Relaxed structures: Cmcm CaPtO3(110) on C2221 Y3TaO7(100)

2 cells of CaPtO3(110) on 1 of Y3TaO7(100), with [001] along [001]; the film is strained by +1.2% and +0.9% in the plane and −0.3% along its normal. The learned potential PET-MAD placed the film on the substrate, for up to three pairs of terminations. DFT then relaxed up to 6 Å on each side of the interface, with the rest of the substrate held and the rest of the film rigid, and the same atoms of each slab alone.

The interface (Ca32O166Pt32Ta10Y30), relaxed in r2SCAN+rVV10:
270
Lattice="7.4245 0 0 0 10.4666 0 0 0 56" pbc="T T F"
O 0.42 5.606 6.569
Y 1.814 3.13 6.781
O 3.754 4.044 6.857
Y 1.052 7.568 7.17
O 2.965 6.764 7.321
O 7.152 3.185 7.567
O 2.069 1.515 8.075
O 5.762 9.068 8.185
Ta 7.239 4.911 8.263
Ta 3.649 5.288 8.264
O 5.527 5.796 8.344
O 1.766 9.241 8.404
O 1.812 4.463 8.516
Y 3.766 0.016 8.68
Y 7.319 0.109 8.73
O 5.461 1.24 8.667
O 0.407 6.812 9.096
Y 5.636 7.655 9.845
O 3.895 3.984 9.88
O 3.588 6.558 9.957
Y 1.843 2.89 10.149
O 7.236 4.232 10.127
Y 5.59 2.62 10.305
Y 1.925 7.981 10.347
O 0.251 1.337 10.592
O 4.018 9.199 10.605
O 7.191 9.175 10.609
O 3.354 1.292 10.698
Y 3.76 5.263 11.869
Ta 0 0 12.113
Ta 3.712 0 12.098
O 5.568 0.704 12.105
O 5.568 3.781 12.105
O 1.856 3.882 12.105
O 5.568 6.585 12.105
O 1.856 6.686 12.105
O 1.856 9.762 12.105
Y 0 5.233 12.3
O 0.308 1.335 13.478
O 7.117 9.132 13.478
O 3.524 1.288 13.629
O 3.9 9.179 13.629
Y 5.622 2.433 13.84
Y 1.802 8.034 13.84
Y 1.91 2.801 14.096
Y 5.515 7.666 14.096
O 7.236 3.945 14.307
O 0.188 6.521 14.307
O 4.02 3.898 14.459
O 3.405 6.568 14.459
Y 3.712 0 15.636
O 5.568 1.351 15.831
O 1.856 1.453 15.831
O 1.856 4.529 15.831
Ta 0 5.233 15.839
Ta 3.712 5.233 15.823
O 5.568 5.938 15.831
O 5.568 9.014 15.831
O 1.856 9.116 15.831
Y 0 0 16.026
O 7.117 3.898 17.203
O 0.308 6.568 17.203
O 3.9 3.945 17.355
O 3.524 6.521 17.355
Y 1.802 2.801 17.566
Y 5.622 7.666 17.566
Y 5.515 2.433 17.822
Y 1.91 8.034 17.822
O 0.188 1.288 18.033
O 7.236 9.179 18.033
O 3.405 1.335 18.184
O 4.02 9.132 18.184
Y 3.712 5.233 19.362
Ta 3.708 0.004 19.536
O 5.618 3.827 19.496
O 1.843 3.901 19.466
O 1.851 9.819 19.534
Ta 0.007 0.004 19.56
O 5.58 0.693 19.557
Y 0.021 5.257 19.62
O 5.504 6.648 19.564
O 1.958 6.747 19.654
O 0.308 1.299 21.016
O 3.538 1.347 21.043
O 7.167 9.173 21.02
O 3.861 9.192 21.092
Y 5.629 2.608 21.298
Y 1.915 2.857 21.53
O 3.834 4.151 21.505
Y 1.727 7.922 21.529
O 0.002 3.957 21.551
O 0.019 6.427 21.563
Y 5.495 7.734 21.551
O 3.381 6.74 22.408
Y 3.719 0.076 22.956
Y 0.105 0.157 23.149
O 5.588 1.357 23.118
O 1.889 4.638 23.127
Ta 7.377 5.175 23.14
O 5.631 3.974 23.203
Ta 3.85 5.07 23.166
O 5.538 6.239 23.323
O 1.966 1.569 23.376
O 1.904 9.248 23.377
O 5.617 9.164 23.354
O 0.486 6.837 23.979
Y 5.682 2.678 24.884
Y 5.916 7.691 24.856
O 3.663 4.143 24.989
O 0.13 4.158 25.059
O 7.242 1.076 25.373
Ca 1.927 2.454 25.418
Ca 1.928 7.565 25.446
O 4.154 1.326 25.838
O 4.135 6.71 25.857
O 7.13 6.823 26.428
O 5.598 9.403 26.501
Pt 0.07 10.087 26.687
O 5.589 4.152 26.792
O 1.87 0.476 26.945
Pt 3.751 4.958 26.865
Pt 7.422 4.961 26.948
Pt 3.778 10.204 26.908
O 1.89 5.737 26.955
Ca 5.38 7.399 27.807
Ca 5.58 2.075 27.853
O 0.291 3.23 28.019
O 3.359 3.293 28.017
O 3.313 8.546 28.052
O 0.384 8.736 28.09
O 3.915 0.485 28.782
O 3.988 5.726 28.758
O 7.063 5.703 28.808
Ca 1.733 1.665 28.948
Ca 1.771 6.905 28.945
O 6.956 0.651 29.063
O 5.514 3.279 29.734
O 5.511 8.569 29.729
Pt 7.39 4.034 29.902
Pt 3.652 4.059 29.882
Pt 3.628 9.3 29.909
Pt 7.362 9.361 29.904
O 1.806 4.848 30.091
O 1.789 10.109 30.128
Ca 5.492 1.209 30.719
Ca 5.545 6.429 30.667
O 0.323 2.385 31.038
O 3.301 2.38 30.993
O 0.311 7.609 30.989
O 3.326 7.614 30.995
O 3.989 4.816 31.775
O 7.026 4.821 31.772
O 3.989 10.049 31.775
O 7.026 10.055 31.772
Ca 1.809 0.741 32.132
Ca 1.809 5.974 32.132
O 5.522 2.342 32.632
O 5.522 7.575 32.632
Pt 3.665 3.119 32.873
Pt 7.377 3.12 32.873
Pt 3.665 8.352 32.873
Pt 7.377 8.353 32.873
O 1.807 3.895 33.115
O 1.807 9.129 33.115
Ca 5.524 0.264 33.615
Ca 5.524 5.497 33.615
O 0.306 1.419 33.974
O 3.339 1.422 33.97
O 0.306 6.652 33.974
O 3.339 6.655 33.97
O 3.989 3.849 34.759
O 7.026 3.854 34.756
O 3.989 9.082 34.759
O 7.026 9.088 34.756
Ca 1.809 5.008 35.116
Ca 1.809 10.241 35.116
O 5.522 1.375 35.616
O 5.522 6.608 35.616
Pt 3.665 2.152 35.857
Pt 7.377 2.153 35.857
Pt 3.665 7.385 35.857
Pt 7.377 7.386 35.857
O 1.807 2.929 36.099
O 1.807 8.162 36.099
Ca 5.524 4.53 36.599
Ca 5.524 9.764 36.599
O 0.306 0.452 36.957
O 3.339 0.455 36.954
O 0.306 5.685 36.957
O 3.339 5.689 36.954
O 3.989 2.882 37.743
O 7.026 2.888 37.74
O 3.989 8.116 37.743
O 7.026 8.121 37.74
Ca 1.809 4.041 38.1
Ca 1.809 9.274 38.1
O 5.522 0.408 38.6
O 5.522 5.641 38.6
Pt 3.665 1.185 38.841
Pt 7.377 1.186 38.841
Pt 3.665 6.418 38.841
Pt 7.377 6.419 38.841
O 1.807 1.962 39.083
O 1.807 7.195 39.083
Ca 5.524 3.563 39.583
Ca 5.524 8.797 39.583
O 0.306 4.718 39.941
O 3.339 4.722 39.938
O 0.306 9.951 39.941
O 3.339 9.955 39.938
O 3.989 1.915 40.727
O 7.026 1.921 40.724
O 3.989 7.149 40.727
O 7.026 7.154 40.724
Ca 1.809 3.074 41.084
Ca 1.809 8.307 41.084
O 5.522 4.675 41.584
O 5.522 9.908 41.584
Pt 3.665 0.218 41.825
Pt 7.377 0.219 41.825
Pt 3.665 5.451 41.825
Pt 7.377 5.453 41.825
O 1.807 0.995 42.067
O 1.807 6.228 42.067
Ca 5.524 2.597 42.567
Ca 5.524 7.83 42.567
O 0.306 3.751 42.925
O 3.339 3.755 42.922
O 0.306 8.985 42.925
O 3.339 8.988 42.922
O 3.989 0.949 43.711
O 7.026 0.954 43.708
O 3.989 6.182 43.711
O 7.026 6.187 43.708
Ca 1.849 2.08 44.102
Ca 1.849 7.313 44.102
O 5.516 3.705 44.573
O 5.516 8.939 44.573
Pt 3.658 4.46 44.79
Pt 7.372 4.499 44.798
Pt 3.658 9.693 44.79
Pt 7.372 9.732 44.798
O 1.804 0.001 45.065
O 1.804 5.234 45.065
Ca 5.503 1.622 45.585
Ca 5.503 6.855 45.585
O 0.256 2.803 45.843
O 0.256 8.037 45.843
O 3.343 2.757 45.918
O 3.343 7.99 45.918
O 4.005 5.196 46.636
O 4.005 10.43 46.636
O 7.114 5.187 46.709
O 7.114 10.421 46.709
Ca 1.875 0.943 47.192
Ca 1.875 6.176 47.192
O 5.686 2.64 47.656
O 5.686 7.873 47.656
Pt 0.221 3.359 47.753
Pt 3.93 3.593 47.813
Pt 0.221 8.593 47.753
Pt 3.93 8.826 47.813
O 1.996 4.144 48.17
O 1.996 9.377 48.17
Ca 6.068 0.656 48.741
Ca 6.068 5.889 48.741
O 0.574 1.838 48.861
O 0.574 7.071 48.861
O 4.593 4.325 49.42
O 4.593 9.559 49.42
